Relaxed surfaces of Hf4C3O (Pm-3m)

Miller indices refer to the conventional cell with roughly a = 4.6 Å. A slab's termination, or an adsorbate's site, needn't be the most stable one. Unless it was free, the lattice is the bulk crystal's, which may come from another functional.

A (511) slab (36 C, 48 Hf and 12 O atoms), relaxed in r2SCAN with the first 36 atoms held:
96
Lattice="6.5177 0 0 3.2589 16.9335 0 0 0 25.6434" pbc="T T F"
Hf 1.629 2.822 11.048
Hf 4.888 2.822 11.048
Hf 3.259 11.289 11.048
Hf 6.518 11.289 11.048
C 3.259 1.254 11.491
O 6.518 1.254 11.491
C 4.888 9.721 11.491
C 8.147 9.721 11.491
Hf 3.259 8.153 11.935
Hf 6.518 8.153 11.935
Hf 4.888 16.62 11.935
Hf 8.147 16.62 11.935
C 1.629 6.585 12.378
C 4.888 6.585 12.378
C 3.259 15.052 12.378
O 6.518 15.052 12.378
Hf 3.259 5.017 12.822
Hf 6.518 5.017 12.822
Hf 4.888 13.484 12.822
Hf 8.147 13.484 12.822
C 1.629 3.449 13.265
C 4.888 3.449 13.265
O 3.259 11.916 13.265
C 6.518 11.916 13.265
Hf 3.259 1.881 13.709
Hf 6.518 1.881 13.709
Hf 4.888 10.348 13.709
Hf 8.147 10.348 13.709
C 1.629 0.314 14.152
C 4.888 0.314 14.152
C 3.259 8.78 14.152
O 6.518 8.78 14.152
Hf 1.629 7.212 14.596
Hf 4.888 7.212 14.596
Hf 3.259 15.679 14.596
Hf 6.518 15.679 14.596
Hf 6.506 6.626 7.615
Hf 4.853 15.036 7.619
C 3.392 13.643 7.898
C 1.513 5.299 8.002
C 4.999 5.296 7.991
O 6.387 13.679 8.067
Hf 3.247 3.842 8.412
Hf 6.513 3.714 8.524
Hf 8.082 12.33 8.463
Hf 4.86 12.141 8.572
C 6.552 10.662 8.706
C 1.651 2.227 8.842
C 4.867 2.195 8.825
O 3.254 10.644 8.875
Hf 6.477 0.649 9.277
Hf 3.267 0.706 9.342
Hf 4.88 9.105 9.371
Hf 8.202 9.171 9.37
C 4.885 15.948 9.575
O 6.523 7.501 9.677
C 3.259 7.619 9.705
C 8.127 16.047 9.757
Hf 1.657 6.007 10.127
Hf 4.853 6.001 10.139
Hf 3.22 14.457 10.168
Hf 6.536 14.472 10.153
O 3.256 4.389 10.545
C 8.139 12.864 10.537
C 6.517 4.371 10.602
C 4.883 12.841 10.599
C 8.144 14.13 15.041
C 6.516 5.637 15.1
O 3.256 5.678 15.054
C 4.883 14.109 15.101
Hf 1.584 4.02 15.512
Hf 4.928 4.029 15.5
Hf 3.279 12.505 15.492
Hf 6.483 12.504 15.48
O 6.525 2.448 15.841
C 4.866 10.919 15.877
C 3.256 2.509 16.073
C 8.145 11.021 16.06
Hf 1.642 0.856 16.273
Hf 4.932 0.921 16.269
Hf 3.273 9.378 16.298
Hf 6.492 9.366 16.412
O 6.496 16.272 16.743
C 1.605 7.817 16.77
C 4.903 7.849 16.811
C 3.286 16.34 16.914
Hf 8.115 14.831 17.072
Hf 6.518 6.19 17.207
Hf 3.254 6.342 17.157
Hf 4.845 14.653 17.172
C 1.754 4.759 17.607
C 4.764 4.763 17.605
O 3.133 13.303 17.582
C 6.649 13.319 17.73
Hf 8.125 11.936 18.023
Hf 3.265 3.411 18.051
